Relaxed point defects in SnAg2Mg7Te10 (P2)

Each is one defect in a periodic cell, named by the atoms that it adds and removes. Nearby atoms may have rearranged, and its site needn't be the most stable one. Unless it was free, the lattice is the bulk crystal's, which may come from another functional.

One Ag vacancy (Ag5Mg21Sn3Te30, net moment 0.9 μB), relaxed in r2SCAN+rVV10:
59
Lattice="-10.1545 0 -0.0557 10.1341 0 -10.1563 10.1341 -19.3195 -10.1563" pbc="T T T"
Te 12.319 -17.897 -19.267
Te 16.029 -17.856 -17.38
Mg 11.221 -16.159 -17.316
Mg 7.92 -19.189 -16.24
Te 13.151 -14.55 -16.231
Mg 8.028 -12.814 -16.234
Te 10.112 -17.733 -15.288
Mg 15.233 -16.179 -15.334
Te 10.137 -11.268 -15.25
Mg 12.27 -19.305 -14.416
Te 7.099 -14.566 -14.333
Mg 12.256 -12.824 -14.293
Te 7.114 -8.069 -14.304
Te 4.002 -17.685 -13.287
Mg 9.104 -16.093 -13.281
Te 4.058 -11.252 -13.254
Mg 9.083 -9.644 -13.253
Ag 5.984 -13.023 -12.312
Ag 5.955 -6.544 -12.295
Te 11.19 -14.474 -12.164
Te 11.162 -7.997 -12.162
Te 8.054 -17.713 -11.2
Mg 3.129 -16.183 -11.156
Te 8.036 -11.327 -11.222
Mg 3.136 -9.681 -11.211
Te 8.011 -4.862 -11.2
Mg 3.117 -3.187 -11.167
Sn 0.009 -19.191 -10.203
Te 5.08 -14.551 -10.202
Sn -0.021 -12.813 -10.206
Te 5.055 -8.072 -10.177
Sn -0.024 -6.326 -10.194
Te 5.033 -1.54 -10.111
Mg 6.978 -9.682 -9.152
Mg 6.953 -16.157 -9.06
Te 2.076 -11.318 -9.142
Te 2.067 -4.85 -9.114
Mg 6.974 -3.196 -9.128
Te -1.027 -14.486 -8.178
Te -1.05 -8.007 -8.18
Te -1.05 -1.553 -8.188
Ag 4.146 -13.025 -8.103
Ag 4.144 -6.532 -8.074
Te 6.069 -11.264 -7.115
Mg 1.048 -9.638 -7.093
Te 6.069 -4.783 -7.089
Mg 1.074 -3.123 -7.066
Te 3.127 -1.522 -6.319
Mg -2.105 -6.328 -6.067
Te 3.008 -8.052 -6.038
Mg -5.082 -9.651 -5.138
Te -0.007 -4.768 -5.089
Mg 4.98 -3.153 -5.101
Mg 2.097 -6.316 -4.105
Te -3.086 -1.63 -4.08
Te -6.09 -4.752 -3.068
Mg -1.071 -3.179 -3.068
Ag -4.191 -0.044 -2.089
Te 1.028 -1.557 -2.036
